Relaxed structures from a DFT study of a Si vacancy near the interface of Si4O5N2 on Si(001)

They can include metastable forms and reference structures, such as a clean host or a free molecule. Learned potentials proposed many of the starting structures, and made any amorphous part.

A periodic cell (H6N22O54Si153, charge -2), relaxed in HSE06:
235
Lattice="11.5491 0 0 0 11.5491 0 -0.5436 -0.5228 28.8671" pbc="T T T"
Si 9.644 3.618 0.086
O 0.467 0.126 0.219
O 10.906 7.406 0.155
Si 10.394 0.38 0.332
O 9.951 1.998 0.331
O 3.317 11.428 0.334
O 5.141 6.047 0.636
Si 2.205 3.563 0.74
Si 4.575 7.557 0.718
Si 4.949 11.319 0.657
Si 5.237 3.269 0.851
Si 9.488 7.513 1.056
Si 2.278 7.615 1.078
Si 1.859 11.52 1.125
O 5.587 8.115 1.859
Si 9.562 9.839 1.94
Si 9.492 5.322 2.029
Si 5.511 5.23 2.052
Si 1.851 5.539 2.083
Si 5.565 1.477 2.216
Si 1.786 9.525 2.328
Si 5.548 9.712 2.297
Si 1.795 1.893 2.38
Si 7.771 1.777 3.198
Si 11.16 1.77 3.312
Si 7.511 5.524 3.336
Si 11.412 5.49 3.406
Si 7.641 9.744 3.394
Si 3.704 5.564 3.544
Si 11.329 9.531 3.506
Si 3.725 1.752 3.624
Si 3.668 9.618 3.708
Si 7.563 7.604 4.601
Si 7.487 3.602 4.73
Si 11.351 7.497 4.73
Si 7.577 0.045 4.803
Si 11.407 -0.049 4.809
Si 11.379 3.589 4.798
Si 3.715 7.552 4.848
Si 3.723 3.687 4.947
Si 3.663 -0.07 5.059
Si 9.426 3.699 6.128
Si 1.733 7.538 6.139
Si 9.427 7.542 6.096
Si 5.689 7.567 6.12
Si 9.484 -0.095 6.169
Si 1.728 3.681 6.208
Si 5.671 3.712 6.233
Si 5.686 11.432 6.219
Si 1.692 11.428 6.27
Si 1.749 5.633 7.544
Si 9.435 5.631 7.501
Si 5.652 5.664 7.54
Si 1.734 9.462 7.523
Si 5.645 9.479 7.525
Si 9.458 9.49 7.479
Si 1.742 1.79 7.606
Si 5.64 1.782 7.585
Si 9.468 1.801 7.552
Si 3.696 1.765 8.912
Si 7.554 1.766 8.931
Si 11.376 1.787 8.944
Si 7.551 5.649 8.922
Si 11.363 5.645 8.9
Si 3.7 5.658 8.898
Si 3.675 9.476 8.854
Si 7.56 9.49 8.892
Si 11.372 9.487 8.88
Si 3.696 3.694 10.242
Si -0.159 -0.158 10.292
Si 3.678 -0.171 10.259
Si 7.541 -0.156 10.303
Si -0.162 3.708 10.274
Si 7.534 3.696 10.253
Si -0.161 7.594 10.257
Si 3.67 7.6 10.257
Si 7.549 7.59 10.269
Si 5.58 -0.159 11.646
Si 1.783 3.672 11.62
Si 5.611 3.696 11.611
Si 9.45 3.657 11.599
Si 1.755 7.569 11.649
Si 9.479 7.615 11.618
Si 5.599 7.663 11.601
Si 1.78 -0.17 11.668
Si 9.472 -0.152 11.668
Si 9.497 5.622 12.831
Si 5.553 5.699 12.838
Si 1.759 1.762 13.039
Si 5.575 1.764 12.998
Si 9.456 1.769 13.038
Si 1.767 5.596 12.955
Si 1.813 9.47 13.074
Si 5.629 9.527 13.102
Si 9.463 9.501 13.068
Si 7.531 5.777 14.03
Si -0.2 5.449 14.244
Si 3.709 5.676 14.299
Si -0.172 1.719 14.426
Si 7.492 1.729 14.368
Si 3.685 1.817 14.422
Si -0.142 9.428 14.398
Si 3.725 9.46 14.519
Si 7.568 9.627 14.508
Si 7.346 3.864 15.278
Si -0.113 7.369 15.532
Si 7.544 7.545 15.58
Si 3.625 3.811 15.736
Si -0.179 -0.223 15.804
Si 3.739 -0.096 15.807
Si -0.253 3.622 15.824
Si 3.751 7.471 15.865
Si 7.625 -0.01 16.05
Si 9.077 3.865 16.746
Si 5.637 4.443 16.789
Si 9.494 7.079 16.775
Si 5.799 6.794 16.942
Si 1.703 6.876 16.923
Si 1.753 0.187 17.02
H 1.74 1.687 17.034
Si 1.717 4.37 17.055
Si 5.577 -0.037 17.309
N 9.299 5.429 17.424
Si 9.684 -0.033 17.475
O 8.307 2.76 17.772
O 1.399 7.826 18.239
O 5.356 10.119 18.213
O 6.046 3.942 18.338
N 5.651 1.343 18.431
N 9.762 7.638 18.416
O 10.242 1.116 18.544
O 1.988 3.71 18.547
O 6.306 6.976 18.5
O 9.473 10.237 18.456
Si 6.908 2.591 18.6
Si 9.7 6.015 18.957
Si 1.848 -0.052 19.358
Si 9.386 8.944 19.421
O 11.128 5.458 19.478
N 3.563 -0.099 19.619
O 3.419 8.672 19.58
Si 4.429 9.946 19.557
Si 1.813 8.369 19.696
Si 4.546 1.323 19.796
N 1.05 1.488 19.948
Si 7.146 7.068 19.886
Si 10.874 1.32 20.042
Si 1.927 3.04 20.025
N 7.803 8.672 20.024
O 7.419 2.295 20.098
N 8.489 5.933 20.137
N 1.194 9.989 20.058
N 3.484 2.52 20.574
O 1.353 7.102 20.692
Si 0.44 5.701 20.835
O 10.38 9.033 20.754
O 5.413 9.711 20.814
O 7.559 -0.313 20.854
O 10.616 -0.011 20.906
O 10.163 2.487 20.921
H 6.138 6.845 20.925
O 1.325 4.295 20.965
Si 7.012 9.732 21.094
Si 7.058 1.184 21.244
Si -0.093 10.194 21.187
N 5.376 1.173 21.342
Si 9.007 5.648 21.748
N 10.745 5.85 22.049
H 2.921 0.502 22.083
Si 3.884 1.605 22.078
O 8.627 4.15 22.218
Si 9.269 2.675 22.287
O 8.008 1.66 22.459
O 8.065 6.684 22.56
O 7.285 9.238 22.619
O 0.535 10.384 22.677
Si 7.194 7.789 23.347
O 5.607 7.41 23.397
O 3.946 2.041 23.643
O 10.186 2.477 23.594
Si 10.942 6.133 23.748
H 1.115 4.577 23.849
O 10.823 7.726 24.04
Si 0.992 10.895 24.183
O 2.491 -0.045 24.366
H 7.053 4.367 24.376
N 0.803 5.386 24.367
O 3.194 8.044 24.373
O 9.601 5.551 24.467
O 0.038 0.563 24.641
Si 4.681 7.49 24.73
Si 3.575 1.041 24.924
N 7.8 7.73 24.943
Si 10.465 1.672 24.976
N 0.864 9.476 25.124
N 7.088 4.947 25.199
Si 10.88 8.751 25.303
O 9.754 9.902 25.312
O 4.891 0.235 25.399
O 4.592 6.009 25.412
Si 8.354 6.08 25.363
O 9.152 0.899 25.513
Si 2.156 8.459 25.573
N 5.34 8.608 25.85
Si 1.274 5.488 26.037
N 7.247 10.527 26.014
O 3.042 1.965 26.131
O 10.941 2.734 26.082
Si 7.021 8.814 26.062
Si 5.723 5.134 26.215
O 1.722 7.035 26.214
Si 8.885 10.99 26.176
O 2.437 4.448 26.458
Si 5.896 -0.115 26.65
O 10.826 7.911 26.668
O 2.917 9.325 26.686
N 5.1 3.661 26.821
N 8.842 6.145 26.985
Si 3.404 3.279 27.061
N -0.09 5.224 27.068
Si 4.418 9.088 27.217
O 6.431 1.267 27.272
Si 10.427 6.542 27.445
Si 10.96 3.592 27.486
O 6.293 6.016 27.459
O 7.425 8.37 27.566
O 9.328 10.942 27.718
Si 6.146 2.737 27.923
N 5.068 10.531 27.884
Si 7.611 6.801 28.009
O 7.642 3.314 28.211
O 4.357 7.872 28.25
O 0.588 2.921 28.376
H 1.252 7.231 28.559
N 3.193 2.955 28.754

A periodic cell (H6N22O54Si153, charge +1, net moment 1 μB), relaxed in HSE06:
235
Lattice="11.5491 0 0 0 11.5491 0 -0.5436 -0.5228 28.8671" pbc="T T T"
O 10.905 7.453 0.213
O 0.55 11.272 0.237
O 3.406 11.252 0.337
O 5.13 6.059 0.557
Si 4.583 7.581 0.649
Si 10.54 -0.006 0.665
Si 2.194 3.542 0.676
Si 5.035 11.265 0.667
Si 5.175 3.308 0.794
Si 2.291 7.592 1.038
Si 9.479 7.683 1.1
Si 1.966 11.317 1.126
O 5.601 8.079 1.818
Si 5.441 5.255 1.997
Si 1.827 5.51 2.009
Si 9.386 5.577 1.974
Si 5.478 1.497 2.134
Si 9.587 9.766 2.082
Si 1.854 1.786 2.226
Si 5.583 9.656 2.313
Si 1.851 9.41 2.411
Si 11.224 1.576 3.078
Si 11.373 5.463 3.285
Si 7.416 5.568 3.287
Si 7.435 1.734 3.44
Si 3.653 5.548 3.505
Si 7.625 9.669 3.453
Si 3.689 1.706 3.638
Si 11.38 9.398 3.557
Si 3.728 9.537 3.755
Si 11.261 3.505 4.6
Si 7.451 3.689 4.745
Si 7.53 7.555 4.656
Si 11.334 7.38 4.751
Si 11.363 11.409 4.753
Si 7.541 -0.082 4.903
Si 3.67 3.666 4.903
Si 3.705 7.482 4.877
Si 3.649 11.424 5.055
Si 1.636 3.6 6.097
Si 9.412 3.645 6.091
Si 1.712 7.467 6.144
Si 9.414 7.475 6.11
Si 5.599 3.678 6.226
Si 5.659 7.508 6.16
Si 1.658 11.403 6.232
Si 9.487 11.409 6.189
Si 5.625 11.389 6.279
Si 9.447 1.765 7.548
Si 1.694 5.542 7.502
Si 9.426 5.566 7.5
Si 1.684 9.422 7.494
Si 9.443 9.431 7.486
Si 1.698 1.758 7.568
Si 5.615 1.759 7.597
Si 5.627 5.608 7.564
Si 5.608 9.421 7.556
Si 3.621 9.439 8.847
Si 3.652 1.736 8.897
Si 7.535 1.73 8.932
Si 11.355 1.751 8.939
Si 3.648 5.583 8.878
Si 7.538 5.582 8.924
Si 11.343 5.586 8.903
Si 7.539 9.445 8.895
Si 11.35 9.444 8.886
Si 3.667 3.646 10.249
Si 3.623 7.544 10.232
Si 3.641 11.344 10.249
Si 7.521 3.647 10.268
Si -0.181 3.66 10.284
Si -0.181 7.544 10.253
Si 7.534 7.536 10.261
Si -0.184 11.354 10.291
Si 7.52 11.352 10.301
Si 5.553 -0.197 11.635
Si 1.76 3.627 11.633
Si 5.589 3.649 11.611
Si 9.434 3.612 11.613
Si 5.567 7.612 11.574
Si 9.459 7.57 11.617
Si 1.754 -0.205 11.671
Si 9.45 -0.189 11.67
Si 1.729 7.523 11.65
Si 9.479 5.583 12.838
Si 5.53 5.657 12.83
Si 5.557 1.721 12.999
Si 9.438 1.726 13.048
Si 1.747 5.555 12.962
Si 1.742 1.72 13.053
Si 1.792 9.43 13.072
Si 5.605 9.481 13.083
Si 9.444 9.46 13.066
Si 7.507 5.742 14.028
Si -0.22 5.415 14.252
Si 3.694 5.635 14.298
Si -0.19 1.681 14.435
Si 7.472 1.691 14.373
Si 3.675 1.775 14.43
Si -0.161 9.391 14.401
Si 3.709 9.421 14.512
Si 7.545 9.586 14.502
Si 7.329 3.831 15.28
Si -0.129 7.335 15.541
Si 7.527 7.506 15.583
Si 3.613 3.773 15.74
Si -0.188 -0.259 15.812
Si 3.738 -0.14 15.812
Si -0.269 3.589 15.829
Si 3.741 7.433 15.858
Si 7.611 -0.05 16.053
Si 9.062 3.83 16.753
Si 5.624 4.415 16.795
Si 9.478 7.04 16.784
Si 1.698 6.84 16.92
Si 1.751 0.166 17.015
H 1.739 1.666 17.004
Si 5.784 6.767 16.956
Si 1.702 4.34 17.056
Si 5.573 -0.078 17.326
N 9.281 5.391 17.442
Si 9.674 -0.068 17.482
O 8.294 2.717 17.765
O 1.421 7.782 18.245
O 6.039 3.916 18.338
O 5.362 10.092 18.251
N 5.641 1.316 18.431
N 9.739 7.605 18.422
O 6.285 6.957 18.518
O 9.455 10.203 18.459
O 10.23 1.072 18.558
Si 6.897 2.563 18.6
O 1.957 3.703 18.557
Si 9.674 5.987 18.973
Si 1.847 -0.071 19.352
Si 9.377 8.915 19.427
O 11.092 5.433 19.523
N 3.557 -0.125 19.635
O 3.43 8.645 19.62
Si 4.435 9.923 19.597
Si 1.823 8.342 19.696
Si 4.532 1.304 19.791
Si 7.122 7.058 19.903
N 1.04 1.469 19.95
Si 1.908 3.027 20.031
N 1.189 9.963 20.026
Si 10.868 1.286 20.053
O 7.405 2.283 20.103
N 7.798 8.652 20.051
N 8.466 5.923 20.165
N 3.473 2.51 20.567
O 1.344 7.09 20.706
O 10.38 9.002 20.753
O 7.562 -0.321 20.873
O 10.637 -0.037 20.945
O 10.138 2.454 20.922
Si 0.432 5.694 20.855
O 5.422 9.692 20.863
O 1.308 4.282 20.989
H 6.137 6.838 20.967
Si 7.027 9.724 21.119
Si 7.037 1.173 21.245
Si -0.079 10.153 21.167
N 5.358 1.152 21.341
Si 9.011 5.637 21.756
H 2.886 0.52 22.096
Si 3.87 1.605 22.064
N 10.734 5.887 22.089
Si 9.242 2.652 22.277
O 8.649 4.149 22.261
O 7.967 1.663 22.473
O 8.123 6.651 22.661
O 7.369 9.246 22.656
O 0.6 10.286 22.652
O 5.694 7.457 23.448
Si 7.286 7.807 23.39
O 3.96 2.034 23.639
O 10.143 2.442 23.593
H 1.258 4.905 23.756
Si 10.917 6.261 23.762
O 10.702 7.858 24.053
Si 1.042 10.855 24.124
O 2.537 -0.087 24.377
N 0.836 5.604 24.352
O 3.258 8.159 24.39
O 0.052 0.505 24.518
H 7.076 4.388 24.464
O 9.684 5.613 24.652
Si 4.744 7.608 24.739
Si 3.595 1.039 24.906
Si 10.593 1.678 24.927
N 7.883 7.761 25.031
N 0.875 9.486 25.152
N 7.091 4.992 25.273
O 4.933 0.29 25.444
O 4.586 6.138 25.436
Si 8.369 6.09 25.449
Si 10.877 8.809 25.363
Si 2.214 8.548 25.588
O 9.835 9.998 25.669
O 9.374 1.023 25.776
O -0.216 2.793 25.84
N 5.443 8.723 25.86
Si 1.336 5.629 25.993
O 3.03 1.968 26.107
Si 7.127 8.945 26.067
N 7.364 10.667 26.124
Si 5.686 5.242 26.224
O 1.819 7.139 26.297
O 2.407 4.485 26.379
Si 8.984 -0.396 26.451
Si 5.965 -0.004 26.677
O 10.759 7.846 26.658
O 2.991 9.451 26.665
N 5.009 3.766 26.764
Si 3.348 3.312 26.984
N 0.006 5.279 27.061
Si -0.314 3.587 27.232
N 8.821 5.967 27.229
Si 4.482 9.196 27.198
O 6.49 1.413 27.265
O 6.275 6.202 27.433
Si 10.496 6.533 27.52
O 7.594 8.488 27.565
O 9.757 3.429 27.848
Si 6.006 2.847 27.852
N 5.162 10.607 27.912
O 9.263 -0.299 28.078
Si 7.545 6.966 28.088
O 7.286 3.757 28.183
O 4.391 7.981 28.245
O 0.613 2.85 28.302
Si 8.686 4.427 28.466
H 1.209 7.315 28.557
N 3.159 2.982 28.692

A periodic cell (H12N44O108Si307, charge +2), relaxed in HSE06:
471
Lattice="11.5491 11.5491 0 -11.5491 11.5491 0 -0.5436 -0.5228 28.8671" pbc="T T T"
O -0.646 7.364 0.135
O 0.546 11.118 0.145
Si -1.025 10.865 0.233
O -0.659 18.976 0.173
O -11.119 11.411 0.311
O 3.361 11.323 0.366
O -8.192 11.38 0.361
Si 10.339 11.502 0.496
Si -2.254 3.869 0.562
O 5.151 6.058 0.584
Si -6.549 11.291 0.632
O 5.142 17.595 0.593
Si 2.205 3.574 0.668
Si -6.964 7.562 0.652
Si 4.575 7.567 0.682
Si 5.003 11.268 0.652
Si 2.156 15.104 0.674
Si -6.332 14.849 0.8
Si 5.15 14.843 0.823
Si -2.085 7.453 0.981
Si 2.279 7.584 1.043
Si 2.289 19.144 1.039
Si 1.913 11.297 1.133
Si -9.665 11.389 1.13
Si -2.078 19.181 1.076
O -5.968 8.098 1.822
Si 9.577 13.386 1.821
O 5.573 8.084 1.859
Si 1.81 5.525 2.046
Si 9.581 9.729 2.011
Si -6.088 16.796 2.017
Si 5.46 16.797 2.03
Si -2.153 17.095 1.978
Si 1.822 17.072 2.031
Si -1.972 9.529 2.071
Si -5.906 13.041 2.131
Si -2.158 5.534 2.229
Si 5.441 13.035 2.157
Si 1.644 13.34 2.206
Si -6.01 9.681 2.282
Si 5.57 9.674 2.311
Si -9.659 13.398 2.255
Si 1.865 9.406 2.427
Si 1.834 20.997 2.374
Si 7.57 13.293 3.274
Si -4.11 17.132 3.303
Si -0.17 17.069 3.323
Si -0.166 1.868 3.426
Si -4.159 5.614 3.406
Si -0.136 5.558 3.435
Si -3.963 9.693 3.429
Si 7.636 9.678 3.418
Si -3.819 13.316 3.429
Si 3.665 5.567 3.514
Si -0.442 13.318 3.46
Si 3.659 17.117 3.517
Si -0.18 21.023 3.53
Si -0.153 9.46 3.57
Si -7.756 13.291 3.623
Si 3.578 13.265 3.607
Si -7.847 9.574 3.74
Si 3.733 9.568 3.775
Si -4.038 7.611 4.709
Si 7.543 7.585 4.654
Si 7.498 15.214 4.739
Si -0.182 7.48 4.831
Si 7.582 11.511 4.835
Si 11.379 11.461 4.799
Si -0.223 15.227 4.805
Si -4.019 15.261 4.762
Si -0.206 19.015 4.758
Si -0.165 3.707 4.872
Si 3.721 7.508 4.888
Si -0.205 11.431 4.852
Si -3.95 11.497 4.89
Si -7.824 15.242 4.919
Si 3.67 15.224 4.898
Si 3.704 19.07 4.873
Si -7.879 11.463 5.042
Si 3.629 11.463 5.059
Si -2.135 7.531 6.148
Si -2.127 19.075 6.118
Si -2.133 3.703 6.168
Si 1.762 3.685 6.236
Si 1.753 7.532 6.196
Si 5.679 7.542 6.161
Si -5.906 7.563 6.186
Si -9.859 11.449 6.249
Si 5.654 11.445 6.223
Si 9.485 11.454 6.197
Si 1.713 15.231 6.204
Si 5.628 15.214 6.199
Si -5.892 15.25 6.229
Si -2.123 15.279 6.193
Si 1.724 19.07 6.154
Si -5.896 11.426 6.256
Si -2.071 11.413 6.265
Si 1.674 11.432 6.286
Si -2.126 5.626 7.547
Si 5.632 9.479 7.527
Si 9.452 9.478 7.494
Si 5.643 17.171 7.539
Si 1.709 21.019 7.508
Si 1.736 1.787 7.615
Si 1.757 5.626 7.583
Si -5.929 9.475 7.569
Si -2.103 9.452 7.553
Si 1.715 9.466 7.551
Si -5.907 13.333 7.598
Si 1.714 13.344 7.61
Si 5.625 13.326 7.597
Si 9.459 13.347 7.577
Si -2.09 13.352 7.586
Si -5.887 17.191 7.567
Si -2.114 17.199 7.559
Si 1.733 17.174 7.558
Si -4.02 5.625 8.942
Si -0.187 5.631 8.927
Si 3.706 5.639 8.921
Si -7.909 9.488 8.863
Si -4.014 9.479 8.932
Si -0.181 9.476 8.923
Si 3.668 9.49 8.862
Si 7.547 9.491 8.895
Si -7.86 13.31 8.922
Si 3.676 13.312 8.916
Si 7.539 13.311 8.943
Si -0.184 17.191 8.934
Si 3.691 17.179 8.898
Si -0.185 21.037 8.888
Si -0.177 1.783 8.957
Si -4.006 13.313 8.956
Si -0.183 13.335 8.97
Si -4.004 17.187 8.958
Si -7.894 7.59 10.246
Si -0.17 -0.162 10.303
Si -4.025 3.683 10.273
Si -0.167 3.697 10.293
Si -4.023 7.569 10.288
Si -0.167 7.579 10.282
Si 3.667 7.6 10.258
Si 7.537 7.592 10.278
Si -7.887 11.379 10.274
Si -4.021 11.389 10.326
Si -0.169 11.389 10.316
Si 3.665 11.381 10.271
Si 7.529 11.387 10.311
Si -7.855 15.231 10.262
Si -4.018 15.237 10.281
Si 3.685 15.232 10.256
Si -0.168 15.253 10.3
Si -0.165 19.147 10.27
Si -2.107 3.644 11.611
Si 1.777 3.66 11.633
Si -2.086 7.602 11.628
Si -5.974 7.654 11.606
Si 5.59 7.663 11.608
Si -5.943 15.234 11.628
Si -2.105 15.198 11.62
Si 1.777 15.211 11.638
Si 5.599 15.234 11.621
Si -2.08 19.163 11.623
Si 1.755 7.559 11.656
Si -9.783 11.378 11.679
Si -5.984 11.386 11.658
Si -2.089 11.394 11.685
Si 1.772 11.377 11.682
Si 5.57 11.388 11.653
Si 9.46 11.392 11.675
Si 1.75 19.11 11.654
Si -2.064 5.61 12.836
Si -6.015 5.69 12.841
Si 5.547 5.695 12.839
Si -2.062 17.171 12.837
Si -2.103 1.759 13.047
Si 1.764 5.587 12.959
Si -5.982 13.307 13.012
Si 5.568 13.307 13.008
Si 1.758 17.139 12.963
Si -9.743 9.463 13.076
Si -5.935 9.52 13.106
Si -2.099 9.491 13.072
Si 1.807 9.461 13.077
Si 5.62 9.525 13.107
Si 9.451 9.495 13.073
Si -9.8 13.303 13.052
Si -2.101 13.312 13.054
Si 1.756 13.303 13.057
Si -4.034 5.77 14.025
Si -4.028 17.325 14.034
Si -0.207 5.437 14.239
Si -0.211 16.992 14.248
Si 3.705 5.668 14.297
Si 3.696 17.217 14.305
Si -0.182 1.706 14.431
Si -0.148 9.417 14.393
Si -4.066 13.274 14.376
Si -0.178 13.259 14.434
Si 7.483 13.27 14.373
Si -7.874 13.359 14.428
Si 3.683 13.357 14.434
Si -0.15 20.966 14.396
Si -7.836 9.456 14.523
Si 3.717 9.454 14.52
Si -3.994 9.622 14.507
Si 7.558 9.622 14.512
Si -4.223 3.857 15.272
Si -4.218 15.41 15.278
Si -0.12 7.359 15.521
Si -0.124 18.912 15.534
Si -4.02 7.538 15.571
Si -4.017 19.089 15.585
Si 3.609 3.806 15.733
Si 3.61 15.353 15.741
Si -0.266 3.613 15.82
Si -11.738 11.311 15.803
Si -0.18 11.313 15.8
Si -7.819 11.448 15.809
Si 3.743 11.441 15.813
Si -0.268 15.164 15.827
Si -7.812 7.466 15.864
Si 3.748 7.462 15.857
Si -3.933 11.534 16.051
Si 7.617 11.532 16.054
Si -2.485 3.855 16.734
Si -2.065 7.071 16.756
Si -2.487 15.405 16.75
Si -5.93 15.991 16.785
Si 5.623 15.987 16.79
Si -2.066 18.621 16.777
Si -5.767 6.79 16.932
Si 5.786 6.792 16.947
Si 1.701 6.863 16.904
Si 1.691 18.419 16.924
Si 1.701 4.365 17.047
Si -9.807 11.733 17.014
Si 1.754 11.746 17.005
H -9.827 13.233 17.012
H 1.734 13.246 16.99
Si 1.7 15.917 17.054
Si -5.98 11.506 17.309
Si 5.578 11.497 17.323
N -2.265 5.422 17.402
N -2.262 16.97 17.425
Si -1.872 11.505 17.46
Si 9.671 11.502 17.47
O -3.252 2.748 17.755
O -3.258 14.299 17.769
O 1.418 7.818 18.214
O -6.208 10.111 18.203
O 5.373 10.115 18.243
O 1.381 19.358 18.243
O -5.519 15.492 18.328
O 6.045 15.489 18.333
N -1.795 7.63 18.392
O -2.085 10.227 18.435
N -5.909 12.887 18.428
N 5.644 12.891 18.423
N -1.806 19.18 18.417
O -1.315 1.101 18.532
O 1.973 3.709 18.535
O -5.268 6.979 18.489
O 6.286 6.973 18.509
O 9.448 10.227 18.452
O -1.307 12.647 18.529
O 1.967 15.268 18.546
Si -4.659 14.142 18.598
Si 6.903 14.135 18.593
Si -1.863 6.009 18.935
Si -1.866 17.559 18.959
Si 1.854 11.499 19.337
Si -2.169 8.934 19.398
Si -9.715 11.495 19.352
Si -2.178 20.488 19.422
O -0.435 5.45 19.454
Si -7.137 9.939 19.547
O -0.446 16.997 19.496
O -8.145 8.665 19.576
O 3.432 8.664 19.593
Si 4.439 9.941 19.584
N -8.002 11.445 19.609
N 3.564 11.444 19.624
Si 1.825 8.364 19.669
Si 1.8 19.912 19.694
Si -7.023 12.867 19.786
Si 4.54 12.872 19.786
N 1.036 1.487 19.938
Si -4.42 7.072 19.867
N 1.047 13.035 19.936
Si -4.422 18.617 19.891
Si -0.687 1.315 20.03
Si 1.91 3.04 20.014
N -3.753 8.671 20.002
N 7.794 8.664 20.042
N 1.191 9.983 19.999
Si -0.676 12.853 20.026
Si 1.917 14.589 20.019
N -3.078 5.936 20.115
N -10.369 9.985 20.051
O 7.418 13.83 20.089
O -4.164 13.869 20.106
N -3.077 17.481 20.144
N -8.082 14.069 20.563
N 3.479 14.076 20.56
O 1.349 7.104 20.666
O -1.17 9.02 20.726
O 1.333 18.65 20.701
Si 0.434 5.708 20.801
O -6.146 9.706 20.801
O -4.006 11.248 20.805
Si 0.434 17.244 20.838
O -1.184 20.578 20.754
O -1.405 2.488 20.897
H -5.416 6.852 20.919
O 5.417 9.702 20.855
O 7.56 11.229 20.888
O -0.915 11.53 20.915
O 10.612 11.541 20.914
O -1.415 14.02 20.887
O 1.31 4.3 20.955
H 6.143 6.839 20.955
O 1.317 15.841 20.974
Si -4.545 9.745 21.052
Si 7.019 9.725 21.121
Si -0.08 10.171 21.137
Si -4.524 12.731 21.225
Si 7.047 12.731 21.242
Si -0.106 21.738 21.174
N -6.201 12.708 21.34
N 5.366 12.723 21.336
Si -2.553 5.656 21.716
Si -2.543 17.172 21.733
N -0.817 5.884 22.015
H -8.667 12.061 22.081
H 2.899 12.085 22.087
Si -7.694 13.156 22.06
Si 3.878 13.173 22.06
N -0.817 17.385 22.069
O -2.922 4.164 22.209
Si -2.315 14.2 22.241
O -2.931 15.688 22.231
Si -2.3 2.681 22.256
O -3.573 13.192 22.45
O 7.985 13.226 22.461
O -3.482 6.685 22.563
O -4.256 9.267 22.588
O 0.606 10.303 22.615
O -3.428 18.185 22.64
O 7.35 9.222 22.651
O -11.027 10.353 22.677
Si -4.352 7.82 23.3
O -5.942 7.444 23.378
O 5.675 7.422 23.419
Si 7.266 7.775 23.369
O -1.382 2.469 23.563
O -7.634 13.59 23.635
O 3.955 13.61 23.634
O -1.402 14.004 23.551
H 1.241 4.747 23.721
Si -0.612 6.169 23.697
H 1.297 16.387 23.742
Si -0.62 17.724 23.745
O -0.802 19.324 24.008
O -0.755 7.753 24.061
Si 1.046 10.864 24.089
Si -10.567 10.89 24.158
N 0.834 5.472 24.294
O 3.247 8.138 24.346
N 0.842 17.058 24.345
H -4.497 4.392 24.363
O -8.354 8.094 24.38
O -9.055 11.466 24.373
O 2.527 11.495 24.358
H -4.488 15.883 24.433
O -1.924 5.562 24.454
O 0.045 12.055 24.483
O 0.041 0.564 24.616
O -1.875 17.113 24.632
Si -6.859 7.541 24.703
Si 4.713 7.552 24.706
Si -1.056 1.696 24.934
N -3.743 7.775 24.908
Si -7.997 12.589 24.9
Si 3.584 12.614 24.899
Si -0.98 13.211 24.877
N -3.701 19.251 25.013
N 0.89 9.495 25.104
N 0.832 21.034 25.145
N -4.461 4.982 25.181
N -4.471 16.481 25.246
Si -3.187 6.118 25.302
Si -0.634 8.773 25.306
Si -0.704 20.315 25.285
O -6.963 6.066 25.407
O 4.567 6.072 25.384
O -1.759 9.932 25.369
O 9.755 9.941 25.41
O -6.654 11.836 25.414
O 4.905 11.841 25.432
Si -3.199 17.586 25.421
Si 2.199 8.517 25.544
Si -9.381 8.531 25.573
O 9.216 12.508 25.61
O -2.229 12.514 25.661
N -6.183 8.668 25.822
O -0.271 14.304 25.833
Si 1.312 5.568 25.943
N 5.391 8.642 25.857
O -0.52 2.797 25.979
Si -4.5 8.87 26.016
Si 7.068 8.873 26.043
N -4.26 10.603 26.01
N 7.275 10.589 26.032
Si 1.341 17.141 25.986
O -8.555 13.496 26.121
O 3.034 13.539 26.112
Si -5.828 5.18 26.185
O 1.794 7.09 26.198
Si -2.623 11.037 26.175
Si 8.905 11.057 26.243
Si -5.882 16.738 26.189
O 1.746 18.675 26.276
O 2.409 4.47 26.386
O 2.448 16.049 26.426
Si -5.621 11.506 26.632
O -0.873 19.4 26.617
O -0.684 7.975 26.714
O -8.606 9.417 26.667
O 2.954 9.382 26.671
Si 5.927 11.504 26.657
N -6.552 15.266 26.746
N 5.079 15.262 26.82
N -2.694 6.206 26.928
N -0.029 5.291 26.992
Si -8.219 14.838 26.996
Si 3.39 14.857 27.018
N -0.017 16.81 27.025
Si -7.105 9.147 27.177
Si 4.449 9.139 27.195
O -5.071 12.908 27.245
Si -0.335 15.121 27.211
N -2.748 17.475 27.206
Si -0.411 3.645 27.341
O 6.477 12.884 27.302
O -5.261 6.076 27.43
Si -1.106 6.554 27.399
O -5.299 17.701 27.399
O -4.091 8.432 27.538
O 7.549 8.442 27.546
Si -1.08 18.068 27.475
O -2.249 10.92 27.794
O 9.256 11.035 27.831
Si -5.544 14.354 27.826
Si -3.929 6.845 27.928
N -6.432 10.578 27.875
N 5.115 10.567 27.893
Si 6.053 14.326 27.944
O -1.794 14.945 27.863
Si -4.033 18.466 28.062
O 0.701 2.897 28.233
O -7.187 7.938 28.229
O -4.26 15.262 28.151
O -1.704 3.606 28.275
O 4.383 7.951 28.271
O 0.621 14.408 28.267
O -4.158 3.465 28.531
Si -2.873 15.945 28.46
H 1.216 7.317 28.556
H 1.204 18.843 28.554
N -8.362 14.527 28.722
N 3.14 14.528 28.726
